Relaxed crystal structures

CaCu2O2 (I41/amd), relaxed in HSE06:
{"group": "I4_1/amd", "origin": 2, "cell": {"a": 5.302, "c": 9.467}, "sites": [["Ca", "4a", 0, 0.75, 0.125], ["Cu", "8d", 0, 0, 0.5], ["O", "8e", 0, 0.25, 0.6356]]}
